Relaxed structures from a DFT study of interstitial C at the 1/2⟨110⟩ edge dislocation in Cu (Fm-3m)

They can include metastable forms and reference structures, such as a clean host or a free molecule. Learned potentials proposed many of the starting structures, and made any amorphous part.

The defect in the dipole's cell (CCu744), relaxed in PBEsol with the first 494 atoms held:
745
Lattice="39.2928 0 0 0.0652 24.6673 2.1821 0 0 8.7284" pbc="T T T"
Cu 5.089 1.185 0.643
Cu 7.713 1.241 0.63
Cu 12.999 1.242 0.629
Cu 15.63 1.194 0.639
Cu 10.354 1.254 0.627
Cu 18.799 7.198 0.646
Cu 20.872 0.974 0.684
Cu 18.251 1.096 0.66
Cu 4.413 7.314 0.707
Cu 16.393 7.328 0.745
Cu 6.801 7.376 0.841
Cu 14.007 7.36 0.882
Cu 9.194 7.347 0.952
Cu 11.606 7.337 0.968
Cu 11.69 3.262 1.247
Cu 19.637 3.057 1.338
Cu 3.714 3.163 1.313
Cu 6.355 3.248 1.277
Cu 14.358 3.248 1.267
Cu 17.007 3.177 1.303
Cu 9.016 3.266 1.251
Cu 25.071 9.005 1.345
Cu 27.552 8.967 1.328
Cu 30.038 8.955 1.322
Cu 32.524 8.962 1.328
Cu 35.009 8.998 1.342
Cu 22.25 2.94 1.364
Cu 22.6 9.085 1.366
Cu 37.483 9.075 1.36
Cu 0.648 9.191 1.385
Cu 20.147 9.207 1.397
Cu 3.089 9.328 1.43
Cu 17.708 9.346 1.448
Cu 25.18 15.216 1.362
Cu 22.742 15.31 1.433
Cu 5.526 9.432 1.498
Cu 15.269 9.433 1.52
Cu 20.303 15.45 1.482
Cu 2.964 15.559 1.514
Cu 5.437 15.64 1.531
Cu 15.375 15.643 1.532
Cu 17.848 15.568 1.511
Cu 7.921 15.679 1.546
Cu 12.893 15.679 1.548
Cu 10.399 9.442 1.607
Cu 12.832 9.444 1.587
Cu 7.966 9.455 1.571
Cu 10.407 15.689 1.554
Cu 10.356 5.27 1.825
Cu 13.034 5.269 1.841
Cu 4.961 5.233 1.935
Cu 15.742 5.24 1.909
Cu 7.671 5.276 1.856
Cu 21.044 5.02 2.031
Cu 2.3 5.124 2.001
Cu 18.425 5.138 1.986
Cu 23.625 4.925 2.056
Cu 28.811 11.034 2.053
Cu 31.277 11.031 2.054
Cu 33.744 11.046 2.075
Cu 23.883 11.112 2.106
Cu 26.346 11.054 2.075
Cu 36.209 11.102 2.103
Cu 21.429 11.22 2.137
Cu 38.665 11.208 2.132
Cu 1.818 11.341 2.164
Cu 18.982 11.357 2.171
Cu 4.266 11.46 2.203
Cu 6.72 11.522 2.248
Cu 16.533 11.468 2.212
Cu 21.652 17.459 2.234
Cu 22.181 23.559 2.213
Cu 19.561 23.681 2.189
Cu 3.9 23.779 2.171
Cu 16.947 23.789 2.17
Cu 6.506 23.856 2.16
Cu 9.114 23.892 2.158
Cu 11.727 23.894 2.159
Cu 14.338 23.862 2.16
Cu 9.175 11.532 2.286
Cu 11.625 11.528 2.291
Cu 14.078 11.518 2.26
Cu 19.193 17.585 2.266
Cu 4.123 17.67 2.273
Cu 6.636 17.729 2.274
Cu 14.188 17.732 2.275
Cu 16.699 17.677 2.273
Cu 9.154 17.755 2.276
Cu 11.671 17.755 2.277
Cu 3.779 1.138 2.835
Cu 6.399 1.22 2.817
Cu 14.316 1.224 2.814
Cu 16.941 1.15 2.831
Cu 9.031 1.251 2.81
Cu 11.678 1.251 2.809
Cu 24.998 6.94 2.784
Cu 27.512 6.899 2.781
Cu 22.495 7.017 2.787
Cu 37.572 7.008 2.784
Cu 0.765 7.115 2.794
Cu 20.02 7.13 2.805
Cu 3.209 7.248 2.841
Cu 25.143 13.148 2.826
Cu 27.597 13.119 2.782
Cu 22.18 0.915 2.877
Cu 19.562 1.036 2.854
Cu 17.591 7.269 2.869
Cu 22.69 13.235 2.871
Cu 37.408 13.226 2.871
Cu 0.561 13.357 2.907
Cu 20.244 13.369 2.907
Cu 3.01 13.484 2.937
Cu 17.794 13.494 2.938
Cu 5.608 7.36 2.953
Cu 15.2 7.36 2.996
Cu 5.47 13.57 2.965
Cu 7.936 13.607 2.993
Cu 10.403 13.612 3.007
Cu 12.869 13.604 2.997
Cu 15.334 13.572 2.97
Cu 20.692 19.578 3.042
Cu 18.099 19.684 3.009
Cu 5.306 19.753 2.991
Cu 7.864 19.8 2.985
Cu 10.417 19.815 2.985
Cu 12.971 19.803 2.987
Cu 15.529 19.76 2.993
Cu 12.81 7.347 3.118
Cu 7.995 7.365 3.088
Cu 10.399 7.336 3.155
Cu 7.683 3.263 3.444
Cu 10.353 3.264 3.428
Cu 13.026 3.259 3.437
Cu 20.946 2.996 3.534
Cu 2.4 3.104 3.512
Cu 18.324 3.12 3.504
Cu 5.032 3.214 3.477
Cu 15.685 3.222 3.467
Cu 23.833 9.04 3.537
Cu 26.311 8.982 3.518
Cu 28.795 8.958 3.506
Cu 31.281 8.956 3.506
Cu 33.767 8.975 3.517
Cu 36.248 9.031 3.533
Cu 23.549 2.892 3.555
Cu 21.371 9.142 3.562
Cu 38.715 9.129 3.553
Cu 1.87 9.259 3.587
Cu 18.926 9.278 3.602
Cu 4.307 9.389 3.643
Cu 23.96 15.253 3.582
Cu 21.523 15.38 3.643
Cu 14.05 9.445 3.74
Cu 16.489 9.4 3.664
Cu 6.747 9.452 3.719
Cu 1.733 15.503 3.684
Cu 19.077 15.513 3.68
Cu 4.199 15.605 3.705
Cu 16.613 15.611 3.704
Cu 6.678 15.664 3.721
Cu 9.164 15.687 3.733
Cu 11.65 15.686 3.735
Cu 14.135 15.665 3.723
Cu 22.108 21.536 3.732
Cu 19.487 21.659 3.703
Cu 3.956 21.751 3.683
Cu 6.545 21.821 3.673
Cu 14.296 21.827 3.674
Cu 16.885 21.76 3.683
Cu 9.128 21.856 3.671
Cu 11.711 21.858 3.672
Cu 9.183 9.448 3.778
Cu 11.615 9.441 3.786
Cu 9.018 5.274 4.016
Cu 11.693 5.269 4.009
Cu 17.093 5.196 4.133
Cu 6.315 5.265 4.074
Cu 14.385 5.262 4.051
Cu 24.909 4.889 4.246
Cu 22.338 4.968 4.228
Cu 0.993 5.065 4.204
Cu 19.741 5.077 4.194
Cu 3.622 5.183 4.154
Cu 27.579 11.041 4.244
Cu 30.044 11.031 4.232
Cu 32.511 11.035 4.245
Cu 25.114 11.077 4.273
Cu 34.978 11.068 4.271
Cu 37.438 11.149 4.3
Cu 22.654 11.16 4.304
Cu 0.595 11.273 4.329
Cu 20.205 11.288 4.336
Cu 5.203 23.822 4.347
Cu 15.642 23.831 4.346
Cu 7.809 23.879 4.34
Cu 10.42 23.897 4.341
Cu 13.033 23.882 4.341
Cu 3.041 11.406 4.365
Cu 17.758 11.419 4.373
Cu 5.492 11.499 4.407
Cu 15.305 11.501 4.418
Cu 22.862 17.388 4.38
Cu 20.428 17.526 4.438
Cu 20.87 23.62 4.383
Cu 18.253 23.739 4.361
Cu 7.948 11.531 4.452
Cu 10.4 11.53 4.475
Cu 12.851 11.526 4.461
Cu 2.872 17.626 4.455
Cu 17.949 17.636 4.453
Cu 5.379 17.704 4.455
Cu 7.895 17.745 4.457
Cu 12.93 17.747 4.459
Cu 15.445 17.709 4.456
Cu 10.413 17.758 4.459
Cu 20.872 0.974 5.048
Cu 18.251 1.096 5.024
Cu 5.089 1.185 5.007
Cu 7.713 1.241 4.994
Cu 12.999 1.242 4.993
Cu 15.63 1.194 5.003
Cu 10.354 1.254 4.991
Cu 26.254 6.915 4.964
Cu 23.744 6.974 4.967
Cu 21.253 7.069 4.975
Cu 38.819 7.058 4.969
Cu 1.993 7.179 4.992
Cu 18.799 7.198 5.011
Cu 26.37 13.128 4.984
Cu 23.916 13.183 5.031
Cu 4.413 7.314 5.071
Cu 16.393 7.328 5.109
Cu 21.467 13.3 5.072
Cu 38.631 13.289 5.072
Cu 1.784 13.423 5.105
Cu 19.02 13.436 5.105
Cu 4.239 13.533 5.133
Cu 16.565 13.54 5.136
Cu 6.801 7.376 5.206
Cu 14.007 7.36 5.246
Cu 6.703 13.594 5.162
Cu 9.17 13.612 5.185
Cu 11.636 13.61 5.187
Cu 14.101 13.593 5.167
Cu 22.005 19.517 5.248
Cu 19.391 19.634 5.205
Cu 4.023 19.717 5.18
Cu 16.812 19.727 5.182
Cu 6.586 19.781 5.169
Cu 9.141 19.811 5.166
Cu 11.694 19.812 5.167
Cu 14.249 19.785 5.171
Cu 9.194 7.347 5.316
Cu 11.606 7.337 5.332
Cu 6.355 3.248 5.641
Cu 14.358 3.248 5.632
Cu 9.016 3.266 5.615
Cu 11.69 3.262 5.612
Cu 22.25 2.94 5.728
Cu 19.637 3.057 5.702
Cu 3.714 3.163 5.677
Cu 17.007 3.177 5.668
Cu 25.071 9.005 5.709
Cu 27.552 8.967 5.693
Cu 30.038 8.955 5.686
Cu 32.524 8.962 5.692
Cu 35.009 8.998 5.707
Cu 22.6 9.085 5.73
Cu 37.483 9.075 5.724
Cu 25.18 15.216 5.727
Cu 0.648 9.191 5.75
Cu 20.147 9.207 5.761
Cu 3.089 9.328 5.794
Cu 17.708 9.346 5.812
Cu 22.742 15.31 5.798
Cu 20.303 15.45 5.846
Cu 5.526 9.432 5.862
Cu 15.269 9.433 5.884
Cu 7.966 9.455 5.936
Cu 2.964 15.559 5.878
Cu 5.437 15.64 5.896
Cu 15.375 15.643 5.896
Cu 17.848 15.568 5.875
Cu 7.921 15.679 5.91
Cu 10.407 15.689 5.918
Cu 12.893 15.679 5.912
Cu 20.795 21.598 5.898
Cu 18.184 21.713 5.874
Cu 5.251 21.791 5.859
Cu 7.837 21.843 5.854
Cu 13.003 21.847 5.855
Cu 15.589 21.798 5.86
Cu 10.42 21.861 5.854
Cu 10.399 9.442 5.971
Cu 12.832 9.444 5.951
Cu 7.671 5.276 6.22
Cu 10.356 5.27 6.189
Cu 13.034 5.268 6.205
Cu 18.425 5.138 6.35
Cu 4.961 5.233 6.299
Cu 15.742 5.24 6.273
Cu 23.625 4.925 6.421
Cu 21.044 5.02 6.395
Cu 2.3 5.124 6.365
Cu 28.811 11.034 6.417
Cu 31.277 11.031 6.418
Cu 33.744 11.046 6.439
Cu 26.346 11.054 6.439
Cu 23.883 11.112 6.471
Cu 36.209 11.102 6.468
Cu 21.429 11.22 6.501
Cu 38.665 11.208 6.496
Cu 1.818 11.341 6.528
Cu 18.982 11.357 6.535
Cu 3.9 23.779 6.536
Cu 16.947 23.789 6.534
Cu 6.506 23.856 6.524
Cu 9.114 23.892 6.523
Cu 11.727 23.894 6.523
Cu 14.338 23.862 6.525
Cu 4.266 11.46 6.567
Cu 6.72 11.522 6.612
Cu 9.175 11.532 6.65
Cu 14.078 11.518 6.624
Cu 16.533 11.468 6.577
Cu 21.652 17.459 6.599
Cu 19.193 17.585 6.631
Cu 4.123 17.67 6.637
Cu 6.636 17.729 6.638
Cu 14.188 17.732 6.639
Cu 16.699 17.677 6.637
Cu 9.154 17.755 6.641
Cu 11.671 17.755 6.642
Cu 22.181 23.559 6.577
Cu 19.561 23.681 6.553
Cu 11.625 11.528 6.655
Cu 24.998 6.94 7.148
Cu 27.512 6.899 7.145
Cu 37.572 7.008 7.148
Cu 27.597 13.119 7.146
Cu 22.18 0.915 7.241
Cu 19.562 1.036 7.218
Cu 3.779 1.138 7.199
Cu 6.399 1.22 7.181
Cu 14.316 1.224 7.178
Cu 16.941 1.15 7.195
Cu 9.031 1.251 7.173
Cu 11.678 1.251 7.173
Cu 22.495 7.017 7.151
Cu 0.765 7.115 7.157
Cu 20.02 7.13 7.168
Cu 3.209 7.248 7.204
Cu 17.591 7.269 7.233
Cu 25.143 13.148 7.19
Cu 22.69 13.235 7.235
Cu 37.408 13.226 7.235
Cu 5.608 7.36 7.316
Cu 0.561 13.357 7.271
Cu 20.244 13.369 7.271
Cu 3.01 13.484 7.302
Cu 17.794 13.494 7.303
Cu 5.47 13.57 7.33
Cu 15.334 13.572 7.334
Cu 7.864 19.8 7.349
Cu 10.417 19.815 7.349
Cu 15.2 7.36 7.36
Cu 7.936 13.607 7.357
Cu 10.403 13.612 7.371
Cu 12.869 13.604 7.362
Cu 20.692 19.578 7.406
Cu 18.099 19.684 7.374
Cu 5.306 19.753 7.355
Cu 12.971 19.803 7.351
Cu 15.529 19.76 7.357
Cu 10.399 7.336 7.519
Cu 12.809 7.347 7.482
Cu 7.995 7.365 7.452
Cu 5.032 3.214 7.841
Cu 15.685 3.222 7.83
Cu 7.683 3.263 7.808
Cu 10.353 3.264 7.792
Cu 13.026 3.259 7.801
Cu 23.549 2.892 7.919
Cu 20.946 2.996 7.898
Cu 2.4 3.104 7.875
Cu 18.324 3.12 7.868
Cu 23.833 9.04 7.901
Cu 26.311 8.982 7.882
Cu 28.795 8.958 7.869
Cu 31.281 8.956 7.869
Cu 33.767 8.975 7.881
Cu 36.248 9.031 7.896
Cu 21.371 9.142 7.926
Cu 38.715 9.129 7.917
Cu 23.96 15.253 7.947
Cu 1.87 9.259 7.951
Cu 18.926 9.278 7.965
Cu 4.307 9.389 8.007
Cu 16.489 9.4 8.028
Cu 21.523 15.379 8.007
Cu 1.733 15.503 8.049
Cu 19.077 15.513 8.045
Cu 3.956 21.751 8.048
Cu 6.545 21.821 8.037
Cu 14.296 21.827 8.038
Cu 16.885 21.76 8.048
Cu 9.128 21.856 8.036
Cu 11.711 21.858 8.036
Cu 9.183 9.448 8.142
Cu 14.05 9.445 8.104
Cu 6.747 9.452 8.083
Cu 4.199 15.605 8.07
Cu 16.613 15.611 8.069
Cu 6.678 15.664 8.086
Cu 9.164 15.687 8.098
Cu 11.65 15.686 8.099
Cu 14.135 15.665 8.088
Cu 22.108 21.536 8.097
Cu 19.487 21.659 8.067
Cu 11.615 9.441 8.15
Cu 6.315 5.265 8.438
Cu 9.018 5.274 8.38
Cu 11.693 5.269 8.373
Cu 14.385 5.262 8.414
Cu 3.622 5.183 8.518
Cu 17.093 5.196 8.497
Cu 24.909 4.889 8.609
Cu 22.338 4.968 8.592
Cu 0.993 5.065 8.568
Cu 19.741 5.077 8.558
Cu 27.579 11.041 8.608
Cu 30.044 11.031 8.596
Cu 32.511 11.035 8.608
Cu 25.114 11.077 8.637
Cu 34.978 11.068 8.635
Cu 37.438 11.149 8.663
Cu 22.654 11.16 8.668
Cu 0.595 11.273 8.693
Cu 20.205 11.288 8.699
Cu 3.041 11.406 8.729
Cu 17.758 11.419 8.737
Cu 22.862 17.388 8.744
Cu 20.87 23.62 8.748
Cu 18.253 23.739 8.725
Cu 5.203 23.822 8.711
Cu 15.642 23.831 8.711
Cu 7.809 23.879 8.705
Cu 10.42 23.897 8.706
Cu 13.033 23.882 8.706
Cu 5.492 11.499 8.771
Cu 7.948 11.531 8.816
Cu 10.4 11.53 8.839
Cu 12.851 11.526 8.825
Cu 15.305 11.501 8.782
Cu 20.428 17.526 8.803
Cu 2.872 17.626 8.82
Cu 17.949 17.636 8.818
Cu 5.379 17.704 8.82
Cu 7.895 17.745 8.822
Cu 12.93 17.747 8.823
Cu 15.445 17.709 8.821
Cu 10.413 17.758 8.824
Cu 26.254 6.915 9.328
Cu 23.744 6.974 9.331
Cu 21.253 7.069 9.338
Cu 38.819 7.058 9.332
Cu 26.37 13.128 9.349
Cu 1.993 7.179 9.356
Cu 23.916 13.183 9.396
Cu 21.467 13.3 9.436
Cu 38.631 13.289 9.437
Cu 1.784 13.423 9.47
Cu 19.02 13.436 9.47
Cu 4.239 13.533 9.498
Cu 16.565 13.54 9.501
Cu 6.703 13.594 9.527
Cu 9.17 13.612 9.549
Cu 14.101 13.593 9.532
Cu 4.023 19.717 9.545
Cu 16.812 19.727 9.546
Cu 6.586 19.781 9.534
Cu 9.141 19.811 9.531
Cu 11.694 19.812 9.532
Cu 14.249 19.785 9.536
Cu 11.636 13.61 9.552
Cu 22.005 19.517 9.613
Cu 19.391 19.634 9.57
Cu 18.184 21.713 10.239
Cu 5.251 21.791 10.224
Cu 7.837 21.843 10.218
Cu 13.003 21.847 10.22
Cu 15.589 21.798 10.224
Cu 10.42 21.861 10.219
Cu 20.795 21.598 10.263
Cu 26.085 0.792 0.715
Cu 28.686 0.764 0.711
Cu 31.292 0.778 0.717
Cu 33.949 0.81 0.714
Cu 23.482 0.866 0.705
Cu 36.55 0.867 0.697
Cu 39.154 0.968 0.686
Cu 2.473 1.085 0.665
Cu 1.093 3.046 1.344
Cu 27.426 2.806 1.384
Cu 30.005 2.797 1.379
Cu 32.598 2.806 1.372
Cu 24.842 2.855 1.379
Cu 35.192 2.859 1.373
Cu 37.781 2.937 1.365
Cu 34.922 15.197 1.377
Cu 37.361 15.299 1.442
Cu 0.508 15.44 1.488
Cu 28.843 17.288 1.921
Cu 31.259 17.308 1.918
Cu 38.99 5.012 2.038
Cu 26.449 17.272 2.016
Cu 33.653 17.27 2.026
Cu 28.743 4.838 2.069
Cu 31.297 4.836 2.065
Cu 26.187 4.865 2.068
Cu 33.852 4.863 2.063
Cu 36.415 4.923 2.058
Cu 24.063 17.325 2.147
Cu 36.041 17.304 2.172
Cu 38.456 17.451 2.245
Cu 27.408 23.408 2.242
Cu 24.793 23.461 2.233
Cu 35.387 23.468 2.24
Cu 37.983 23.554 2.206
Cu 1.297 23.672 2.189
Cu 1.627 17.574 2.269
Cu 30.022 23.409 2.259
Cu 32.711 23.466 2.353
Cu 30.03 6.888 2.777
Cu 32.547 6.896 2.78
Cu 35.063 6.936 2.781
Cu 30.05 13.114 2.765
Cu 32.5 13.113 2.785
Cu 34.955 13.137 2.831
Cu 24.785 0.824 2.894
Cu 27.385 0.77 2.898
Cu 29.989 0.754 2.888
Cu 32.623 0.751 2.869
Cu 35.25 0.822 2.881
Cu 37.85 0.912 2.877
Cu 1.165 1.026 2.858
Cu 0.164 19.566 3.029
Cu 2.743 19.673 3.004
Cu 36.834 19.444 3.077
Cu 23.322 19.457 3.093
Cu 26.009 19.38 3.168
Cu 28.696 19.364 3.223
Cu 34.112 19.367 3.199
Cu 31.382 19.368 3.253
Cu 33.89 2.814 3.548
Cu 39.08 2.988 3.538
Cu 26.399 15.197 3.508
Cu 28.835 15.193 3.46
Cu 31.269 15.203 3.46
Cu 33.701 15.193 3.517
Cu 26.136 2.825 3.565
Cu 28.72 2.791 3.564
Cu 31.307 2.782 3.55
Cu 36.482 2.888 3.552
Cu 36.143 15.238 3.597
Cu 38.579 15.372 3.65
Cu 38.059 21.529 3.723
Cu 1.369 21.649 3.699
Cu 24.727 21.43 3.766
Cu 27.366 21.383 3.796
Cu 30.016 21.374 3.815
Cu 32.739 21.375 3.828
Cu 35.445 21.415 3.761
Cu 27.644 17.281 4.139
Cu 30.05 17.3 4.086
Cu 32.461 17.299 4.145
Cu 30.024 4.829 4.247
Cu 32.574 4.837 4.247
Cu 35.129 4.885 4.242
Cu 37.698 4.962 4.231
Cu 27.468 4.845 4.251
Cu 25.257 17.286 4.265
Cu 34.846 17.267 4.285
Cu 37.241 17.383 4.399
Cu 0.391 17.515 4.443
Cu 26.095 23.429 4.422
Cu 28.716 23.398 4.425
Cu 31.356 23.395 4.442
Cu 34.069 23.422 4.435
Cu 23.485 23.507 4.406
Cu 36.682 23.5 4.398
Cu 39.288 23.613 4.38
Cu 2.6 23.729 4.362
Cu 33.932 0.782 5.05
Cu 2.472 1.085 5.03
Cu 28.772 6.889 4.96
Cu 31.289 6.888 4.959
Cu 33.805 6.912 4.962
Cu 36.318 6.966 4.964
Cu 28.822 13.109 4.951
Cu 31.274 13.109 4.951
Cu 33.728 13.117 4.987
Cu 36.183 13.17 5.034
Cu 31.31 0.747 5.051
Cu 26.087 0.791 5.08
Cu 28.693 0.754 5.075
Cu 23.483 0.866 5.069
Cu 36.542 0.859 5.062
Cu 39.151 0.967 5.051
Cu 38.16 19.506 5.228
Cu 1.458 19.622 5.197
Cu 24.659 19.41 5.311
Cu 35.516 19.388 5.296
Cu 27.352 19.367 5.381
Cu 30.022 19.358 5.418
Cu 32.741 19.374 5.431
Cu 30.048 15.189 5.633
Cu 27.432 2.802 5.746
Cu 30.016 2.786 5.738
Cu 32.598 2.793 5.736
Cu 24.844 2.854 5.744
Cu 35.182 2.85 5.732
Cu 37.776 2.933 5.728
Cu 1.091 3.045 5.708
Cu 27.617 15.191 5.659
Cu 32.482 15.181 5.661
Cu 34.924 15.195 5.74
Cu 37.361 15.303 5.807
Cu 0.508 15.44 5.852
Cu 34.13 21.373 5.919
Cu 23.416 21.48 5.931
Cu 36.755 21.468 5.918
Cu 0.07 21.59 5.891
Cu 2.665 21.704 5.873
Cu 26.044 21.398 5.964
Cu 28.69 21.375 5.984
Cu 31.353 21.366 5.951
Cu 28.843 17.287 6.283
Cu 31.252 17.281 6.274
Cu 28.746 4.835 6.432
Cu 31.298 4.833 6.429
Cu 26.189 4.863 6.431
Cu 33.851 4.86 6.426
Cu 36.412 4.921 6.42
Cu 38.988 5.011 6.402
Cu 33.646 17.245 6.384
Cu 26.45 17.275 6.38
Cu 24.063 17.326 6.511
Cu 36.034 17.312 6.534
Cu 38.455 17.452 6.609
Cu 1.627 17.573 6.633
Cu 27.403 23.406 6.606
Cu 30.031 23.389 6.596
Cu 32.719 23.387 6.559
Cu 24.789 23.462 6.598
Cu 35.379 23.452 6.58
Cu 37.986 23.554 6.57
Cu 1.299 23.673 6.553
Cu 30.03 6.887 7.141
Cu 32.547 6.897 7.143
Cu 35.063 6.936 7.145
Cu 30.049 13.109 7.13
Cu 32.5 13.108 7.148
Cu 29.993 0.758 7.249
Cu 35.244 0.825 7.243
Cu 37.85 0.912 7.239
Cu 1.166 1.026 7.223
Cu 34.955 13.134 7.194
Cu 24.784 0.823 7.258
Cu 27.385 0.77 7.261
Cu 32.622 0.774 7.251
Cu 36.851 19.439 7.44
Cu 0.168 19.565 7.393
Cu 2.744 19.673 7.369
Cu 34.183 19.328 7.51
Cu 26.006 19.38 7.532
Cu 23.322 19.457 7.457
Cu 31.345 19.332 7.589
Cu 28.684 19.357 7.587
Cu 28.835 15.192 7.823
Cu 31.267 15.192 7.823
Cu 26.137 2.825 7.928
Cu 28.719 2.795 7.926
Cu 31.304 2.79 7.919
Cu 33.892 2.822 7.918
Cu 36.482 2.891 7.915
Cu 39.08 2.988 7.901
Cu 26.399 15.197 7.873
Cu 33.701 15.181 7.881
Cu 36.143 15.238 7.958
Cu 38.58 15.371 8.014
Cu 32.764 21.272 7.993
Cu 24.73 21.431 8.131
Cu 30.008 21.356 8.148
Cu 35.459 21.398 8.097
Cu 38.059 21.528 8.087
Cu 1.367 21.649 8.064
Cu 27.369 21.382 8.16
Cu 27.643 17.278 8.506
Cu 30.048 17.293 8.451
Cu 32.457 17.28 8.504
Cu 27.466 4.847 8.615
Cu 30.022 4.833 8.612
Cu 32.574 4.845 8.61
Cu 35.131 4.888 8.606
Cu 37.7 4.964 8.595
Cu 25.256 17.285 8.629
Cu 34.844 17.254 8.652
Cu 31.326 23.402 8.744
Cu 34.098 23.435 8.737
Cu 39.287 23.614 8.743
Cu 2.601 23.729 8.727
Cu 37.241 17.379 8.764
Cu 0.39 17.515 8.807
Cu 26.097 23.428 8.785
Cu 28.72 23.396 8.788
Cu 23.484 23.506 8.771
Cu 36.681 23.5 8.762
Cu 28.771 6.891 9.325
Cu 31.288 6.89 9.324
Cu 33.805 6.913 9.326
Cu 36.319 6.967 9.328
Cu 28.824 13.112 9.316
Cu 31.274 13.111 9.317
Cu 33.727 13.116 9.352
Cu 36.183 13.171 9.399
Cu 38.16 19.504 9.595
Cu 1.458 19.622 9.561
C 32.726 22.343 9.552
Cu 24.658 19.41 9.675
Cu 27.35 19.365 9.748
Cu 35.505 19.376 9.67
Cu 30.022 19.352 9.783
Cu 32.744 19.354 9.754
Cu 27.618 15.19 10.024
Cu 30.054 15.198 9.999
Cu 32.484 15.19 10.028
Cu 2.665 21.704 10.236
Cu 26.047 21.398 10.33
Cu 28.693 21.374 10.35
Cu 23.415 21.48 10.295
Cu 36.753 21.465 10.283
Cu 0.069 21.59 10.257
Cu 31.315 21.343 10.394
Cu 34.165 21.347 10.353
